Relaxed point defects in CS14 (R-3m)

Each is one defect in a periodic cell, named by the atoms that it adds and removes. Nearby atoms may have rearranged, and its site needn't be the most stable one. Unless it was free, the lattice is the bulk crystal's, which may come from another functional.

One C vacancy (C3S56, charge +2, atomic moments summing to 1.3 μB), relaxed in r2SCAN+rVV10:
59
Lattice="0 0 -11.5368 -10.6883 6.1709 -3.8456 10.6883 6.1709 -3.8456" pbc="T T T"
S -2.03 9.256 -17.292
S 1.954 9.24 -17.236
S 7.427 8.05 -16.212
S -3.283 8.07 -16.175
S 3.318 8.128 -16.226
C -0.016 6.203 -15.377
S -0.054 9.959 -14.583
S -10.537 6.162 -13.801
S -0.071 6.217 -13.828
S 2.069 3.211 -13.524
S -3.755 5.911 -13.532
S 3.719 6.023 -13.525
S 6.993 5.975 -13.47
S -1.701 9.467 -13.459
S 1.612 9.502 -13.469
S -7.029 6.035 -13.395
S -5.349 9.217 -13.082
S 5.314 9.27 -13.095
S 3.306 2.007 -12.42
S -5.387 5.409 -12.378
S 5.329 5.499 -12.361
C 5.315 9.27 -11.544
S -0.004 3.704 -10.764
S -2.179 7.312 -10.84
S 2.07 7.322 -10.816
S 8.621 7.356 -10.752
S 5.325 9.265 -9.994
S -3.361 6.104 -9.677
S -1.751 8.943 -9.664
S 1.579 8.954 -9.671
S -1.673 3.297 -9.639
S 1.658 3.314 -9.621
S -7.414 6.199 -9.622
S 3.291 6.153 -9.65
S 7.365 6.168 -9.64
S -0.087 8.467 -8.567
S -8.662 5.006 -8.51
S -2.1 4.966 -8.519
S 2.061 4.983 -8.494
S 8.588 4.974 -8.5
C 5.306 3.081 -7.686
S 1.081 11.701 -7.62
S -5.294 6.893 -6.972
S 5.35 6.883 -6.967
S 2.048 1.238 -6.898
S 5.274 3.119 -6.137
S -1.661 2.868 -5.8
S 1.638 2.909 -5.779
S -3.674 6.424 -5.803
S 6.98 6.398 -5.807
S -6.953 6.495 -5.829
S 3.693 6.46 -5.841
S 0.037 6.186 -5.391
S -0.013 2.409 -4.665
S 3.271 4.398 -3.158
S -3.301 4.262 -3.121
S 7.503 4.334 -3.057
S -7.63 4.407 -3.057
S -2.062 3.093 -1.967

One C vacancy (C3S56, charge -2), loosely relaxed in r2SCAN+rVV10:
59
Lattice="0 0 -11.5368 -10.6883 6.1709 -3.8456 10.6883 6.1709 -3.8456" pbc="T T T"
S -1.974 9.326 -17.307
S 1.984 9.299 -17.298
S -3.246 8.102 -16.21
S 3.263 8.101 -16.175
S -7.52 7.99 -16.145
S -0.005 9.961 -14.603
S 0.025 6.19 -13.833
S -3.721 5.893 -13.458
S -7.065 5.976 -13.452
S 7.099 5.982 -13.457
S -1.647 9.489 -13.459
S 3.713 5.889 -13.422
S 1.629 9.498 -13.444
S -3.153 1.82 -12.314
S -5.385 5.466 -12.331
S 5.403 5.48 -12.333
S -2.061 11.147 -12.314
S -0.007 3.653 -10.773
S 8.632 7.357 -10.768
S -2.048 7.411 -10.709
S 2.043 7.419 -10.74
S -0.001 0.038 -10.53
S -5.349 9.227 -9.987
S 3.245 6.164 -9.65
S -1.628 3.198 -9.616
S 1.626 3.214 -9.619
S -7.409 6.184 -9.599
S -3.244 6.177 -9.575
S 7.409 6.157 -9.63
S -1.628 9.123 -9.608
S 1.634 9.135 -9.613
S -5.349 3.088 -9.24
S 5.348 3.116 -9.241
S -2.046 4.918 -8.486
S 2.049 4.929 -8.518
S -8.631 4.985 -8.459
S 0.008 8.696 -8.454
C -5.345 3.085 -7.691
C 5.344 3.086 -7.691
S 2.06 1.196 -6.914
S -5.405 6.861 -6.895
S 5.386 6.875 -6.896
S -5.339 3.082 -6.142
S -1.629 2.844 -5.782
S 1.646 2.852 -5.768
S -7.099 6.359 -5.766
S 3.724 6.448 -5.767
S 7.062 6.366 -5.772
S -3.715 6.451 -5.807
S -0.023 6.152 -5.396
S 0.005 2.38 -4.622
C 0.001 6.171 -3.846
S -3.26 4.239 -3.05
S -7.539 4.353 -3.066
S 7.523 4.353 -3.081
S 3.243 4.236 -3.017
S -1.98 3.039 -1.926
S 1.969 3.011 -1.917
S -0.001 0.032 -1

One C vacancy (C3S56, charge +3, atomic moments summing to 0.7 μB), relaxed in r2SCAN+rVV10:
59
Lattice="0 0 -11.5368 -10.6883 6.1709 -3.8456 10.6883 6.1709 -3.8456" pbc="T T T"
S -2.012 9.324 -17.258
S 1.926 9.297 -17.224
S -7.547 7.87 -16.288
S 7.427 8.04 -16.185
S -3.274 8.114 -16.175
S 3.305 8.17 -16.223
C 0.021 6.182 -15.38
S -0.05 9.961 -14.579
S 0.003 6.159 -13.83
S 3.633 5.812 -13.452
S -3.76 5.916 -13.501
S -1.704 9.492 -13.462
S 1.629 9.485 -13.491
S 6.913 6 -13.434
S -7.05 6.065 -13.377
S -5.373 9.225 -13.082
S -5.396 5.415 -12.366
S 2.033 11.163 -12.384
S 5.297 5.4 -12.316
C 5.34 9.257 -11.574
C -5.356 9.242 -11.53
S 2.022 7.317 -10.784
S -1.963 7.416 -10.764
S 8.592 7.364 -10.752
S -0.033 3.58 -10.704
S -0.082 0.199 -10.394
S 5.322 9.265 -10.022
S 1.73 9.048 -9.73
S -1.628 9.146 -9.699
S -1.73 3.312 -9.567
S 3.23 6.131 -9.622
S -7.39 6.173 -9.641
S 7.325 6.192 -9.638
S -3.2 6.252 -9.621
S 1.629 3.248 -9.528
S -5.323 3.072 -9.278
S 0.05 8.79 -8.554
S -2.002 5.032 -8.48
S 1.984 4.975 -8.477
S 8.577 5.008 -8.522
S -5.261 6.918 -6.965
S 2.052 1.221 -6.886
S 5.337 6.886 -6.94
S 5.351 3.092 -6.135
S -6.913 6.296 -5.926
S -1.705 2.873 -5.791
S 1.617 2.882 -5.768
S 6.967 6.393 -5.786
S -3.64 6.46 -5.791
S 3.663 6.496 -5.82
S 0.036 6.202 -5.395
S -0.049 2.381 -4.68
S -9.662 5.604 -3.985
S 3.282 4.166 -3.079
S -3.286 4.265 -3.085
S -7.634 4.442 -3.026
S 7.505 4.389 -3.027
S 1.97 2.968 -2.034
S -2.054 3.084 -1.936

One C vacancy (C3S56, charge +1, atomic moments summing to 0.6 μB), relaxed in r2SCAN+rVV10:
59
Lattice="0 0 -11.5368 -10.6883 6.1709 -3.8456 10.6883 6.1709 -3.8456" pbc="T T T"
S 1.961 9.236 -17.223
S -3.275 8.088 -16.218
S 3.324 8.115 -16.221
S 7.42 8.054 -16.236
C -0.016 6.202 -15.381
S -0.026 9.944 -14.598
S -0.068 6.194 -13.833
S -10.546 6.135 -13.695
S 2.071 3.181 -13.489
S -3.747 5.918 -13.531
S 3.734 6.015 -13.518
S 7.029 5.983 -13.52
S -1.681 9.493 -13.472
S 1.625 9.498 -13.458
S -7.024 6.024 -13.373
S -5.361 9.209 -13.085
S 5.319 9.269 -13.087
S 3.336 2.01 -12.375
S -5.372 5.404 -12.37
S 5.378 5.528 -12.384
C 5.31 9.273 -11.538
S -0.017 3.737 -10.811
S -2.161 7.331 -10.814
S 2.075 7.372 -10.802
S 5.309 9.273 -9.989
S -1.668 3.268 -9.68
S 1.631 3.306 -9.662
S -3.347 6.102 -9.673
S 3.28 6.164 -9.659
S 7.373 6.178 -9.653
S -7.411 6.189 -9.605
S -1.723 8.958 -9.642
S 1.579 8.982 -9.627
S -2.103 4.921 -8.54
S -8.634 4.985 -8.478
S 2.047 4.967 -8.532
S 8.586 4.985 -8.502
S -0.075 8.448 -8.529
C 5.31 3.08 -7.688
S 1.043 11.73 -7.552
S -5.343 6.858 -6.953
S 5.336 6.879 -6.986
S -2.101 1.215 -6.942
S 2.069 1.227 -6.903
S 5.294 3.125 -6.14
S -1.663 2.872 -5.81
S 1.628 2.887 -5.78
S -3.695 6.422 -5.809
S 6.977 6.406 -5.838
S -6.986 6.48 -5.781
S 3.692 6.45 -5.843
S -2.038 9.279 -5.806
S 0.034 6.207 -5.395
S -0.024 2.42 -4.657
S -3.302 4.278 -3.138
S 7.457 4.32 -3.113
S 3.263 4.373 -3.123
S -7.634 4.408 -3.046
S -2.068 3.094 -1.994

One C vacancy (C3S56, charge -1, atomic moments summing to 0.6 μB), loosely relaxed in r2SCAN+rVV10:
59
Lattice="0 0 -11.5368 -10.6883 6.1709 -3.8456 10.6883 6.1709 -3.8456" pbc="T T T"
S 2.015 9.28 -17.29
S 7.488 8.017 -16.173
S -3.273 8.052 -16.185
S 3.267 8.081 -16.169
S -0.007 9.952 -14.61
S 0.014 6.188 -13.833
S -3.71 5.916 -13.458
S 3.751 5.945 -13.456
S 7.079 5.948 -13.468
S -1.645 9.489 -13.458
S 1.631 9.5 -13.453
S 2.041 3.097 -13.439
S -7.029 5.957 -13.444
S 3.236 1.88 -12.302
S -5.365 5.47 -12.323
S 5.402 5.494 -12.323
S -2.067 11.14 -12.307
C 5.343 9.255 -11.537
S 0.011 3.744 -10.771
S 8.619 7.364 -10.764
S -2.076 7.361 -10.73
S 2.055 7.428 -10.747
S -0.09 0.071 -10.556
S -5.352 9.236 -9.987
S 5.343 9.255 -9.988
S -1.608 3.234 -9.625
S 1.664 3.317 -9.637
S -3.272 6.118 -9.608
S -7.41 6.183 -9.608
S 3.274 6.223 -9.616
S 7.41 6.159 -9.62
S -1.662 9.026 -9.591
S 1.612 9.106 -9.602
S -5.345 3.085 -9.241
S 5.353 3.105 -9.241
S -2.056 4.912 -8.476
S -8.619 4.978 -8.463
S 2.08 4.979 -8.494
S -0.009 8.605 -8.453
C 5.345 3.085 -7.691
S 2.067 1.202 -6.92
S -5.403 6.847 -6.905
S 5.364 6.869 -6.904
S -3.234 10.465 -6.925
S -1.631 2.842 -5.772
S 1.645 2.852 -5.768
S -7.079 6.395 -5.757
S -3.751 6.397 -5.772
S 3.709 6.425 -5.768
S 7.027 6.384 -5.782
S -2.041 9.246 -5.786
S -0.014 6.154 -5.395
S -10.604 6.141 -4.822
S 0.007 2.389 -4.616
C 0 6.171 -3.845
S -7.492 4.326 -3.054
S -3.267 4.26 -3.058
S 3.272 4.29 -3.043
S -2.016 3.061 -1.936

One S vacancy (C4S55, charge +2), loosely relaxed in r2SCAN+rVV10:
59
Lattice="0 0 -11.5368 -10.6883 6.1709 -3.8456 10.6883 6.1709 -3.8456" pbc="T T T"
S -3.401 8.029 -16.235
S 3.195 8.196 -16.24
S 7.353 8.082 -16.143
C -0.001 6.145 -15.357
S -0.137 10.069 -14.611
S -0.009 6.276 -13.811
S -3.693 5.902 -13.535
S -7.018 6.02 -13.535
S 3.852 6.143 -13.533
S -1.777 9.569 -13.479
S 1.54 9.61 -13.519
S 2.176 3.357 -13.421
S 7.107 5.986 -13.399
S 3.221 1.902 -12.432
S -5.373 5.533 -12.412
S 5.413 5.639 -12.291
S 1.827 11.192 -12.246
C -0.018 0.013 -11.543
S 0.017 3.77 -10.796
S -2.088 7.357 -10.801
S 2.07 7.423 -10.795
S -5.467 9.163 -10.135
S 0.021 0.061 -9.996
S -1.63 3.292 -9.661
S -3.281 6.135 -9.667
S -8.163 6.467 -9.73
S -1.654 9.025 -9.687
S 1.639 9.076 -9.65
S 1.648 3.321 -9.625
S 3.265 6.222 -9.633
S 7.418 6.355 -9.522
S 5.324 3.115 -9.385
S -5.474 3.248 -9.29
S -2.045 4.947 -8.526
S 2.049 4.996 -8.514
S -0.015 8.581 -8.531
S 8.527 5.015 -8.423
C 5.264 3.051 -7.839
C -5.394 3.189 -7.742
S -5.374 6.926 -7.066
S -1.954 1.151 -6.91
S 5.299 6.847 -6.887
S -5.311 3.129 -6.195
S -7.051 6.484 -5.978
S -1.144 2.757 -5.901
S -3.799 6.377 -5.853
S 1.987 9.377 -5.865
S 3.585 6.509 -5.813
S -2.1 9.168 -5.8
S 6.906 6.397 -5.692
S 0.007 6.019 -5.366
S 10.618 6.132 -5.401
S 2.011 2.043 -4.974
S 0.026 2.072 -4.386
S -7.454 4.378 -3.159
S -3.293 4.217 -3.109
S 3.448 4.447 -3.072
S 7.476 4.345 -3.033
S -2.088 3.041 -1.938

One S vacancy (C4S55, charge -2), relaxed in r2SCAN+rVV10:
59
Lattice="0 0 -11.5368 -10.6883 6.1709 -3.8456 10.6883 6.1709 -3.8456" pbc="T T T"
S 2.02 9.259 -17.301
S -1.824 9.401 -17.228
S -7.406 8.012 -16.163
S 3.245 8.05 -16.171
C -0.065 6.209 -15.364
S -0.015 9.929 -14.674
S 0.021 6.16 -13.813
S -7.007 5.923 -13.463
S -3.697 5.954 -13.526
S 7.031 5.989 -13.528
S -1.662 9.48 -13.528
S 1.627 9.501 -13.472
S 2.075 3.07 -13.419
S 3.725 5.926 -13.42
S 5.234 9.172 -13.16
S -5.324 9.245 -13.05
S -5.318 5.467 -12.371
S -2.047 11.129 -12.373
S -3.284 1.906 -12.327
S 5.392 5.492 -12.316
S 2.052 11.148 -12.328
C 5.274 9.188 -11.606
C -5.316 9.242 -11.499
S -0.028 3.825 -10.731
S -2.013 7.336 -10.652
S 2.019 7.367 -10.73
S 0.026 0.014 -10.062
S 5.346 9.226 -10.064
S -5.305 9.236 -9.949
S -1.683 3.313 -9.627
S 1.625 3.337 -9.614
S -7.391 6.187 -9.585
S -3.309 6.16 -9.574
S 3.269 6.181 -9.613
S 7.401 6.191 -9.619
S -1.641 9.048 -9.575
S 1.637 9.059 -9.628
S 2.076 4.973 -8.451
S -2.199 4.897 -8.393
S 0.007 8.716 -8.393
S -2.086 1.225 -6.922
S 2.08 1.21 -6.898
S 5.336 6.85 -6.9
S 3.239 10.453 -6.922
S -5.269 6.644 -6.841
S -3.045 10.495 -6.842
S -1.666 2.882 -5.768
S 1.646 2.876 -5.77
S -7.018 6.345 -5.838
S 3.678 6.396 -5.769
S -3.709 6.134 -5.689
S 6.979 6.395 -5.74
S -0.181 6.276 -5.364
S -0.007 2.424 -4.639
S -3.261 4.305 -3.138
S 3.291 4.272 -3.027
S -2.07 3.098 -1.935
S 0.017 0.139 -1.622
C 0.022 0.096 -0.068

One S vacancy (C4S55, charge +1, atomic moments summing to 0.7 μB), relaxed in r2SCAN+rVV10:
59
Lattice="0 0 -11.5368 -10.6883 6.1709 -3.8456 10.6883 6.1709 -3.8456" pbc="T T T"
S 1.99 9.347 -17.36
S -3.317 8.034 -16.221
S 7.384 8.073 -16.179
S 3.213 8.152 -16.22
C -0.003 6.142 -15.36
S -0.115 10.025 -14.601
S -0.012 6.253 -13.814
S -3.708 5.928 -13.516
S -7.012 6.014 -13.509
S 7.087 5.966 -13.45
S 3.805 6.094 -13.506
S -1.754 9.54 -13.461
S 1.558 9.615 -13.489
S 2.1 3.295 -13.397
S 3.238 1.946 -12.359
S -5.371 5.506 -12.384
S 5.409 5.599 -12.322
S 1.852 11.234 -12.259
C -0.015 0.023 -11.543
S 0.033 3.773 -10.775
S -2.098 7.359 -10.794
S 2.071 7.413 -10.791
S -5.45 9.181 -10.108
S 0.011 0.059 -9.996
S -8.211 6.461 -9.817
S -1.628 3.307 -9.66
S -3.295 6.148 -9.651
S -1.679 9.026 -9.669
S 1.631 9.073 -9.658
S 1.666 3.333 -9.602
S 3.282 6.222 -9.636
S 7.419 6.312 -9.574
S 5.331 3.119 -9.359
S -5.459 3.239 -9.297
S -2.054 4.959 -8.521
S 2.067 5.014 -8.498
S -0.023 8.597 -8.532
S 8.535 5.006 -8.441
C 5.278 3.063 -7.812
C -5.386 3.187 -7.748
S -5.391 6.952 -7.004
S -1.943 1.129 -6.943
S 5.299 6.885 -6.911
S -5.31 3.132 -6.201
S -1.214 2.756 -5.916
S -3.775 6.406 -5.852
S -7.058 6.508 -5.893
S 3.619 6.478 -5.804
S -2.057 9.207 -5.804
S 6.916 6.402 -5.741
S 0.005 6.034 -5.37
S 10.636 6.153 -5.401
S 1.985 2.094 -5.141
S 0.041 2.09 -4.448
S -3.29 4.262 -3.109
S 7.457 4.307 -3.064
S -7.475 4.371 -3.118
S 3.343 4.417 -3.055
S -2.076 3.066 -1.962

One S vacancy (C4S55, charge -1, atomic moments summing to 0.6 μB), relaxed in r2SCAN+rVV10:
59
Lattice="0 0 -11.5368 -10.6883 6.1709 -3.8456 10.6883 6.1709 -3.8456" pbc="T T T"
S -7.348 8.062 -16.156
S 3.245 8.051 -16.171
C -0.061 6.207 -15.336
S -0.031 9.922 -14.65
S 10.669 6.16 -13.867
S 0.03 6.154 -13.788
S -3.698 5.975 -13.503
S -1.677 9.472 -13.504
S 1.612 9.496 -13.482
S 2.085 3.063 -13.442
S 7.044 5.819 -13.439
S -6.991 5.933 -13.448
S 3.734 5.918 -13.44
S 5.284 9.206 -13.118
S -5.327 9.247 -13.046
S -3.28 1.909 -12.336
S 5.377 5.418 -12.309
S -5.316 5.474 -12.345
S -2.053 11.123 -12.345
S 2.053 11.143 -12.337
C 5.311 9.241 -11.568
C -5.327 9.247 -11.496
S 8.583 7.381 -10.762
S -0.037 3.81 -10.728
S -2.035 7.349 -10.708
S 2.029 7.386 -10.726
S -5.323 9.246 -9.946
S -1.68 3.321 -9.598
S 1.617 3.332 -9.606
S -7.407 6.19 -9.595
S -3.305 6.163 -9.616
S 3.269 6.193 -9.605
S 7.398 6.172 -9.604
S -1.645 9.04 -9.613
S 1.631 9.053 -9.596
S 2.082 4.97 -8.457
S -2.16 4.949 -8.417
S -0.02 8.656 -8.416
S 2.08 1.216 -6.912
S -5.185 6.842 -6.904
S 5.333 6.85 -6.913
S -3.173 10.324 -6.902
S -5.343 3.108 -6.176
S -1.652 2.869 -5.786
S 1.642 2.871 -5.775
S -6.863 6.416 -5.751
S 3.68 6.4 -5.776
S -3.55 6.515 -5.827
S -2.072 9.072 -5.826
S 2.035 9.251 -5.785
S 6.969 6.407 -5.75
S -0.158 6.264 -5.343
S -0.007 2.42 -4.636
S -7.446 4.303 -3.071
S -3.264 4.325 -3.111
S 3.251 4.294 -3.063
S -2.074 3.114 -1.943
S 0.013 0.08 -1.582
C -0.004 0.038 -0.032

One interstitial C atom (C5S56, charge +2), loosely relaxed in r2SCAN+rVV10:
61
Lattice="0 0 -11.5368 -10.6883 6.1709 -3.8456 10.6883 6.1709 -3.8456" pbc="T T T"
S 1.959 9.342 -17.295
S -3.236 8.014 -16.188
S 3.129 8.083 -16.164
S 7.4 8.01 -16.15
S -0.055 10.126 -14.578
S -0.007 6.285 -13.899
S 10.561 6.155 -13.844
S -1.749 9.527 -13.561
S -3.663 5.871 -13.479
S 6.98 5.91 -13.496
S -6.94 5.973 -13.49
S 3.701 5.979 -13.547
S 1.554 9.583 -13.44
S 5.248 9.255 -13.177
S -5.284 9.273 -13.105
C -2.308 11.004 -12.759
S 3.351 1.952 -12.364
S 5.317 5.491 -12.372
S -5.321 5.45 -12.339
C 5.314 9.233 -11.628
C -5.291 9.283 -11.553
C 0.06 0.06 -11.533
S -1.918 11.218 -11.195
S 0.044 3.75 -10.798
S -2.063 7.198 -10.797
S -8.604 7.368 -10.797
S 2.025 7.361 -10.834
S 8.602 7.172 -10.75
S 5.382 9.218 -10.079
S -1.576 3.213 -9.659
S 1.717 3.356 -9.676
S -3.302 5.984 -9.684
S 7.283 5.964 -9.707
S 3.28 6.245 -9.654
S 1.554 9.037 -9.747
S -7.394 6.203 -9.614
S -1.787 8.789 -9.527
S -2.097 4.831 -8.497
S -8.632 5.043 -8.45
S 2.086 5.012 -8.521
S -0.025 8.616 -8.501
S -5.306 6.848 -6.951
S 5.186 6.967 -6.936
S -3.291 10.411 -6.93
S 5.386 3.115 -6.157
S 3.496 6.494 -5.87
S 1.576 2.823 -5.813
S -6.936 6.435 -5.774
S -3.666 6.374 -5.809
S -2.047 9.247 -5.783
S -1.719 2.629 -5.724
S 6.659 6.389 -5.619
S -0.046 6.04 -5.453
S -10.402 6.328 -5.374
S -0.014 2.258 -4.633
C -0.028 6.167 -3.909
S -3.309 4.224 -3.112
S -7.492 4.337 -3.061
S 3.262 4.327 -3.146
S -2.114 2.965 -2.013
S 2.099 3.116 -1.97

One interstitial C atom (C5S56, charge -2), loosely relaxed in r2SCAN+rVV10:
61
Lattice="0 0 -11.5368 -10.6883 6.1709 -3.8456 10.6883 6.1709 -3.8456" pbc="T T T"
S -1.842 9.683 -17.519
S -2.956 7.993 -16.311
S -7.25 7.962 -16.135
S 3.232 7.977 -16.128
C -0.781 6.705 -15.26
C -1.812 7.671 -15.114
S -0.149 9.993 -14.552
S 0.353 6.418 -14.061
S -1.825 8.937 -13.917
S 6.899 6.141 -13.591
S -2.08 3.398 -13.354
S 3.64 5.818 -13.422
S -3.938 6.102 -13.447
S -7.185 5.862 -13.348
S 1.427 9.449 -13.349
S 5.388 5.519 -12.359
S -3.279 2.138 -12.26
S -5.497 5.504 -12.237
S 1.93 11.123 -12.239
C -5.355 9.218 -11.511
S 0.081 3.759 -10.789
S 2.156 7.316 -10.752
S -1.956 7.37 -10.8
S -8.677 7.311 -10.714
S 8.59 7.188 -10.609
S 0.09 0.109 -10.184
S -5.357 9.179 -9.962
S 1.73 3.284 -9.66
S -1.525 9.037 -9.677
S -1.545 3.297 -9.618
S 3.378 6.119 -9.61
S -3.166 6.179 -9.649
S 1.757 8.973 -9.603
S -7.501 6.098 -9.542
S 7.354 6.017 -9.449
S 5.326 3.078 -9.213
S -5.323 3.164 -9.224
S 2.148 4.917 -8.484
S -1.941 4.969 -8.509
S 0.087 8.553 -8.491
S 8.436 5.02 -8.085
C -5.304 3.124 -7.674
S -5.121 6.924 -6.904
S 5.396 6.995 -6.889
S 3.212 10.39 -6.851
S -5.278 3.072 -6.128
S -2.928 6.358 -5.997
S 7.123 6.686 -5.853
S 2.003 9.116 -5.766
S -1.694 2.732 -5.681
S 1.606 2.818 -5.747
S -6.612 6.326 -5.683
S 3.803 6.36 -5.719
S -0.697 5.872 -5.226
S -0.007 2.347 -4.573
S 7.47 4.503 -3.191
S 3.377 4.156 -3.054
S -3.36 4.469 -3.003
S 2.188 2.876 -1.98
S -0.084 0.057 -1.743
C 0.022 0.093 -0.199

One interstitial C atom (C5S56, charge +1, atomic moments summing to 0.7 μB), loosely relaxed in r2SCAN+rVV10:
61
Lattice="0 0 -11.5368 -10.6883 6.1709 -3.8456 10.6883 6.1709 -3.8456" pbc="T T T"
S 2.014 9.279 -17.287
S -3.313 7.979 -16.261
S 7.432 8.006 -16.17
S -7.367 8.087 -16.228
S 3.246 8.064 -16.179
S -0.046 9.864 -14.665
S -0.05 6.166 -13.855
S -1.854 9.528 -13.719
S 10.566 6.143 -13.57
S -3.707 5.917 -13.481
S 3.646 5.941 -13.533
S 6.947 5.891 -13.519
S -7.004 5.966 -13.468
S 1.513 9.405 -13.41
S 5.278 9.266 -13.101
S 5.282 5.444 -12.401
S -5.357 5.494 -12.335
S 2.002 11.101 -12.341
S -1.24 11.612 -11.754
C 5.285 9.238 -11.551
C 0.027 0.033 -11.262
S 0.018 3.747 -10.766
S -8.708 7.3 -10.803
S -2.075 7.362 -10.8
S 8.473 7.354 -10.825
S 2.032 7.349 -10.741
S 5.294 9.211 -10.001
S 7.287 6.011 -9.804
S -7.475 6.093 -9.678
S -3.297 6.161 -9.66
S -1.695 9.028 -9.657
S -1.64 3.305 -9.636
S 1.669 3.296 -9.63
S 3.276 6.17 -9.613
S 1.619 9.026 -9.629
S 5.523 3.198 -9.173
C 8.545 4.941 -9.143
S 2.073 4.949 -8.48
S -2.071 4.974 -8.517
S -0.047 8.616 -8.5
C 5.387 3.122 -7.626
S -5.382 6.78 -6.986
S -3.315 10.41 -6.976
S 5.319 6.876 -6.938
S 5.232 3.039 -6.09
S -3.726 6.324 -5.857
S -2.097 9.194 -5.854
S -1.78 2.776 -5.756
S 1.555 2.777 -5.81
S -7.007 6.392 -5.796
S 3.661 6.429 -5.811
S 6.939 6.372 -5.776
S -0.011 6.064 -5.417
S -10.495 6.274 -5.109
S -0.095 2.314 -4.667
C -0.031 6.115 -3.868
S -3.297 4.25 -3.067
S -7.482 4.32 -3.06
S 3.203 4.29 -3.137
S 2.041 3.08 -1.954
S -2.067 3.049 -1.939

One interstitial C atom (C5S56, charge -1, atomic moments summing to 0.6 μB), loosely relaxed in r2SCAN+rVV10:
61
Lattice="0 0 -11.5368 -10.6883 6.1709 -3.8456 10.6883 6.1709 -3.8456" pbc="T T T"
S -1.841 9.624 -17.514
S -2.96 8.001 -16.315
S -7.255 7.974 -16.126
S 3.19 7.979 -16.142
C -0.783 6.699 -15.247
C -1.817 7.667 -15.104
S -0.119 10.017 -14.56
S 0.339 6.426 -14.034
S -1.798 8.945 -13.945
S 6.927 6.105 -13.546
S -2.066 3.322 -13.405
S 3.646 5.833 -13.449
S -3.9 6.054 -13.42
S -7.154 5.865 -13.344
S 1.453 9.46 -13.347
S -5.35 9.247 -13.046
S 5.368 5.503 -12.362
S -3.242 2.073 -12.261
S -5.478 5.479 -12.222
S 1.952 11.129 -12.238
C -5.347 9.227 -11.496
S 0.071 3.762 -10.798
S 2.144 7.316 -10.757
S -1.968 7.371 -10.805
S -8.667 7.306 -10.719
S 8.613 7.318 -10.737
S 0.093 0.092 -10.108
S -5.356 9.195 -9.947
S 1.708 3.276 -9.656
S -3.188 6.19 -9.651
S -1.537 9.043 -9.689
S -1.571 3.306 -9.645
S 7.415 6.024 -9.582
S 3.361 6.114 -9.616
S 1.756 8.98 -9.614
S -7.483 6.111 -9.539
S -5.326 3.152 -9.223
S 2.122 4.919 -8.492
S -1.955 4.978 -8.526
S 0.081 8.568 -8.509
S 8.473 5.23 -8.167
C -5.309 3.118 -7.674
S -5.126 6.925 -6.888
S 5.371 6.991 -6.866
S 3.223 10.399 -6.849
S -5.294 3.084 -6.126
S -2.976 6.351 -5.982
S 1.587 2.813 -5.761
S 3.751 6.372 -5.752
S 1.984 9.143 -5.78
S -1.697 2.742 -5.679
S -6.626 6.334 -5.672
S 7.036 6.603 -5.738
S -0.706 5.86 -5.208
S -0.009 2.306 -4.583
S 7.472 4.47 -3.168
S 3.376 4.159 -3.062
S -3.378 4.418 -2.998
S 2.189 2.892 -1.972
S 0.015 0.057 -1.668
C 0.055 0.076 -0.12

One interstitial C atom (C5S56, charge -3, atomic moments summing to 0.6 μB), loosely relaxed in r2SCAN+rVV10:
61
Lattice="0 0 -11.5368 -10.6883 6.1709 -3.8456 10.6883 6.1709 -3.8456" pbc="T T T"
S -1.606 10.026 -17.405
S -3.102 7.893 -16.286
S -7.27 7.931 -16.144
S 3.243 7.967 -16.096
C -0.848 6.662 -15.245
C -1.882 7.591 -15.099
S -0.187 9.911 -14.544
S 0.358 6.397 -14.088
S -1.874 8.84 -13.902
S 6.875 6.276 -13.649
S -2.062 3.407 -13.369
S 3.63 5.822 -13.416
S -3.928 6.092 -13.414
S -7.188 5.839 -13.34
S 1.375 9.362 -13.322
S -5.381 9.223 -13.069
S 5.4 5.579 -12.384
S -3.236 2.137 -12.26
S 1.896 11.078 -12.255
S -5.501 5.477 -12.224
C -5.368 9.208 -11.52
S 0.098 3.827 -10.795
S -8.689 7.281 -10.752
S -1.963 7.386 -10.764
S 2.157 7.312 -10.742
S 8.599 7.166 -10.641
S 0.2 0.24 -10.263
S -5.359 9.182 -9.971
S 5.406 9.194 -9.97
S 1.737 3.311 -9.667
S -1.534 3.333 -9.644
S -7.543 6.04 -9.576
S 3.389 6.129 -9.597
S -3.178 6.191 -9.625
S 1.747 8.965 -9.586
S -1.532 9.05 -9.631
S 7.35 6.007 -9.479
S -5.352 3.195 -9.216
S 2.171 4.922 -8.464
S -1.956 4.972 -8.486
S 0.085 8.573 -8.454
S 8.374 5.011 -8.078
C -5.322 3.115 -7.667
S -5.18 6.8 -6.926
S 5.418 7.032 -6.884
S 3.189 10.37 -6.838
S -2.941 6.239 -5.975
S 7.16 6.696 -5.885
S 1.598 2.781 -5.769
S -1.688 2.714 -5.712
S -6.675 6.28 -5.685
S 3.835 6.374 -5.706
S 1.999 9.104 -5.719
S -0.763 5.808 -5.212
S -0.011 2.323 -4.589
S 7.672 4.685 -3.156
S 3.396 4.16 -3.055
S -3.353 4.479 -3
S 2.202 2.878 -1.993
S -0.02 0.114 -1.815
C 0.114 0.205 -0.271
